Relaxed structures: Ge3As2P

One point defect at a time was put into Ge3As2P: Ge vacancy (next to 3 As and 1 Ge); Li interstitial; O interstitial. The perfect cell has 36 atoms. Its lattice was held, and the atoms relaxed.

A neutral Ge vacancy (next to 3 As and 1 Ge) in Ge3As2P (C2/m), 36-atom cell, relaxed in r2SCAN+D3(BJ) (doubtful: the cell, or its vacuum, may be too small for this result):
35
Lattice="-2.8184 0 9.0762 -7.8708 -5.5927 -0.5727 7.8708 -5.5927 0.5727" pbc="T T T"
Ge -7.063 -5.575 0.332
As 2.119 -9.17 0.496
As 2.119 -5.744 0.496
As 2.363 -1.864 0.546
Ge 0.808 -3.746 0.905
Ge -5.02 -3.636 2.249
Ge -4.863 -7.457 2.306
As -8.318 -5.618 2.494
P -3.579 -5.499 2.647
Ge 2.85 -5.686 2.822
As -0.447 -3.704 3.067
P 4.292 -3.822 3.22
P 4.328 -7.457 3.279
As -0.741 -7.457 3.474
Ge 0.845 -1.864 4.023
Ge 0.733 -9.324 4.081
Ge 0.733 -5.59 4.081
Ge -3.604 -9.348 4.976
Ge -3.604 -5.565 4.976
Ge -3.681 -1.864 5.035
As -2.178 -7.457 5.642
P -7.147 -3.809 5.845
As -2.393 -3.703 5.998
Ge -5.715 -5.668 6.224
P 0.724 -5.512 6.417
P 0.696 -1.864 6.353
As 5.477 -5.619 6.57
Ge 2.027 -7.457 6.75
Ge 2.156 -3.653 6.797
Ge -3.639 -3.708 8.171
Ge -3.052 -7.457 8.401
As -5.207 -1.864 8.512
As -4.974 -9.215 8.558
As -4.974 -5.699 8.558
Ge 4.232 -5.613 8.744

A neutral Ge vacancy (next to 3 As and 1 Ge) in Ge3As2P (C2/m), 36-atom cell, relaxed in rVV10 (doubtful: the cell, or its vacuum, may be too small for this result):
35
Lattice="-2.6889 0 9.2196 -7.8533 -5.7545 -0.6887 7.8533 -5.7545 0.6887" pbc="T T T"
Ge -7.007 -5.713 0.227
As 2.205 -9.395 0.533
As 2.205 -5.95 0.533
As 2.425 -1.918 0.559
Ge 0.846 -3.878 0.916
Ge -4.865 -3.75 2.218
Ge -4.763 -7.673 2.265
As -8.287 -5.764 2.449
P -3.429 -5.677 2.635
P -3.374 -1.918 2.703
Ge 2.988 -5.841 2.907
As -0.434 -3.827 3.138
P 4.424 -3.914 3.323
As -0.684 -7.673 3.501
Ge 0.866 -1.918 4.118
Ge 0.797 -9.591 4.177
Ge 0.797 -5.754 4.177
Ge -3.531 -9.619 5.016
Ge -3.531 -5.726 5.016
Ge -3.56 -1.918 5.082
As -2.113 -7.673 5.746
P -7.138 -3.899 5.884
As -2.269 -3.827 6.067
Ge -5.707 -5.822 6.276
P 0.67 -1.918 6.5
P 0.715 -5.692 6.572
As 5.585 -5.764 6.755
Ge 2.069 -7.673 6.933
Ge 2.147 -3.769 6.964
Ge -3.539 -3.831 8.302
Ge -3.013 -7.673 8.549
As -5.128 -1.918 8.643
As -4.962 -9.498 8.675
As -4.962 -5.847 8.675
Ge 4.314 -5.759 8.99

A neutral Li interstitial in Ge3As2P (C2/m), 36-atom cell, relaxed in r2SCAN+D3(BJ):
37
Lattice="-2.8184 0 9.0762 -7.8708 -5.5927 -0.5727 7.8708 -5.5927 0.5727" pbc="T T T"
Ge -6.956 -5.593 0.297
As 2.429 -9.283 0.542
As 2.429 -1.902 0.542
As 2.363 -5.593 0.625
Ge 0.81 -7.467 0.916
Ge 0.81 -3.719 0.916
Li 5.535 -5.593 2.015
Ge -4.83 -7.446 2.317
Ge -4.83 -3.74 2.317
As -8.192 -5.593 2.504
P -3.419 -5.593 2.734
Ge 2.844 -5.593 3.006
As -0.504 -7.5 3.059
As -0.504 -3.685 3.059
P 4.321 -7.412 3.346
P 4.321 -3.774 3.346
Ge 0.856 -9.281 4.016
Ge 0.856 -1.904 4.016
Ge 0.649 -5.593 4.052
Ge -3.646 -5.593 5.048
Ge -3.647 -9.333 5.083
Ge -3.647 -1.852 5.083
As -2.372 -7.456 5.976
As -2.372 -3.729 5.976
Ge -5.841 -5.593 6.147
P 0.629 -9.32 6.329
P 0.629 -1.865 6.329
P 0.566 -5.593 6.379
As 5.567 -5.593 6.49
Ge 2.008 -7.436 6.723
Ge 2.008 -3.75 6.723
Ge -3.616 -7.438 8.15
Ge -3.616 -3.748 8.15
As -5.136 -9.333 8.472
As -5.206 -5.593 8.496
As -5.136 -1.852 8.472
Ge 4.346 -5.593 8.66

A neutral Li interstitial in Ge3As2P (C2/m), 36-atom cell, relaxed in rVV10:
37
Lattice="-2.6889 0 9.2196 -7.8533 -5.7545 -0.6887 7.8533 -5.7545 0.6887" pbc="T T T"
Ge -6.923 -5.755 0.209
As 2.482 -9.554 0.556
As 2.412 -5.755 0.633
As 2.482 -1.955 0.556
Ge 0.825 -7.683 0.933
Ge 0.825 -3.826 0.933
Li 5.623 -5.755 2.13
Ge -4.725 -7.663 2.275
Ge -4.725 -3.846 2.275
As -8.167 -5.755 2.509
P -3.29 -5.755 2.714
P -3.421 -9.632 2.75
P -3.421 -1.877 2.75
As -0.506 -7.714 3.148
Ge 2.926 -5.755 3.078
As -0.506 -3.795 3.148
Ge 0.89 -9.545 4.134
Ge 0.89 -1.964 4.134
Ge 0.676 -5.755 4.162
Ge -3.54 -9.604 5.11
Ge -3.548 -5.755 5.079
Ge -3.54 -1.905 5.11
As -2.247 -7.67 6.037
As -2.247 -3.839 6.037
Ge -5.801 -5.755 6.214
P 0.632 -9.587 6.496
P 0.567 -5.755 6.541
P 0.632 -1.922 6.496
As 5.684 -5.755 6.661
Ge 2.036 -7.649 6.897
Ge 2.036 -3.86 6.897
Ge -3.518 -7.656 8.274
Ge -3.518 -3.853 8.274
As -5.08 -9.601 8.593
As -5.143 -5.755 8.624
As -5.08 -1.908 8.593
Ge 4.435 -5.755 8.893

A neutral O interstitial in Ge3As2P (C2/m), 36-atom cell, relaxed in r2SCAN+D3(BJ):
37
Lattice="-2.8184 0 9.0762 -7.8708 -5.5927 -0.5727 7.8708 -5.5927 0.5727" pbc="T T T"
Ge -7.107 -5.556 0.355
As 2.344 -9.306 0.543
As 2.344 -5.522 0.543
As 2.325 -1.821 0.584
Ge 0.822 -7.414 0.899
Ge 0.764 -3.679 0.927
O -2.172 -1.821 2.113
Ge -4.845 -7.414 2.348
Ge -4.831 -3.748 2.301
As -8.297 -5.516 2.526
P -3.411 -9.258 2.73
P -3.411 -5.57 2.73
Ge 3.039 -5.487 2.874
As -0.386 -7.414 3.065
As -0.426 -3.72 3.099
P 4.332 -7.414 3.329
Ge 0.88 -9.277 3.999
Ge 0.88 -5.551 3.999
Ge 0.826 -1.821 4.006
Ge -3.643 -9.279 5.056
Ge -3.643 -5.549 5.056
Ge -3.587 -1.821 5.097
As -2.38 -7.414 6.004
As -2.367 -3.705 6.042
Ge -5.842 -5.552 6.135
P 0.664 -9.263 6.299
P 0.664 -5.565 6.299
P 0.627 -1.821 6.324
As 5.503 -5.53 6.614
Ge 2.057 -7.414 6.667
Ge 2.029 -3.683 6.707
Ge -3.63 -7.414 8.156
Ge -3.669 -3.674 8.173
As -5.195 -9.27 8.483
As -5.195 -5.558 8.483
Ge 4.201 -5.562 8.745
As 2.624 -7.414 9.006

A neutral O interstitial in Ge3As2P (C2/m), 36-atom cell, relaxed in rVV10:
37
Lattice="-2.6889 0 9.2196 -7.8533 -5.7545 -0.6887 7.8533 -5.7545 0.6887" pbc="T T T"
Ge -7.056 -5.716 0.252
As 2.413 -9.572 0.562
As 2.413 -5.685 0.562
As 2.396 -1.874 0.599
Ge 0.849 -7.629 0.917
Ge 0.797 -3.787 0.941
O -2.062 -1.874 2.1
Ge -4.741 -7.629 2.31
Ge -4.749 -3.865 2.27
As -8.282 -5.68 2.48
P -3.284 -9.53 2.711
P -3.284 -5.727 2.711
Ge 3.104 -5.637 2.959
As -0.391 -7.629 3.144
As -0.429 -3.823 3.169
P 4.394 -7.629 3.436
Ge 0.888 -9.55 4.111
Ge 0.888 -5.707 4.111
Ge 0.853 -1.874 4.114
Ge -3.536 -9.548 5.09
Ge -3.536 -5.709 5.09
Ge -3.499 -1.874 5.144
As -2.245 -7.629 6.063
As -2.238 -3.808 6.101
Ge -5.795 -5.713 6.199
P 0.662 -9.533 6.465
P 0.662 -5.724 6.465
P 0.631 -1.874 6.485
As 5.615 -5.695 6.789
Ge 2.075 -7.629 6.863
Ge 2.058 -3.79 6.888
Ge -3.52 -7.629 8.278
Ge -3.559 -3.781 8.296
As -5.124 -9.538 8.608
As -5.124 -5.719 8.608
Ge 4.294 -5.721 8.985
As 2.679 -7.629 9.259
